Relaxed surfaces of KInS2 (I4/mcm)

Miller indices refer to the conventional cell with roughly a = 7.6 Å, c = 6.6 Å. A slab's termination, or an adsorbate's site, needn't be the most stable one. Unless it was free, the lattice is the bulk crystal's, which may come from another functional.

A (100) slab (10 In, 10 K and 20 S atoms), relaxed in r2SCAN+rVV10 with the first 12 atoms held:
40
Lattice="6.6125 0 0 0 7.5924 0 0 0 33.3493" pbc="T T F"
S 0 2.494 14.181
S 3.306 5.098 14.181
S 3.306 1.302 15.372
S 0 6.29 15.372
In 1.653 0 16.675
In 4.959 0 16.675
K 1.653 3.796 16.675
K 4.959 3.796 16.675
S 0 1.302 17.977
S 3.306 6.29 17.977
S 3.306 2.494 19.169
S 0 5.098 19.169
S 3.306 1.386 7.633
S 0 6.207 7.633
In 1.653 0 8.845
In 4.959 0 8.845
K 1.653 3.796 9.038
K 4.959 3.796 9.038
S 0 1.324 10.183
S 3.306 6.268 10.183
S 3.306 2.494 11.532
S 0 5.098 11.532
K 1.653 0 12.788
K 4.959 0 12.788
In 1.653 3.796 12.86
In 4.959 3.796 12.86
In 1.653 3.796 20.489
In 4.959 3.796 20.489
K 1.653 0 20.561
K 4.959 0 20.561
S 0 2.494 21.818
S 3.306 5.098 21.818
S 3.306 1.324 23.166
S 0 6.268 23.166
K 1.653 3.796 24.311
K 4.959 3.796 24.311
In 1.653 0 24.504
In 4.959 0 24.504
S 0 1.386 25.716
S 3.306 6.207 25.716
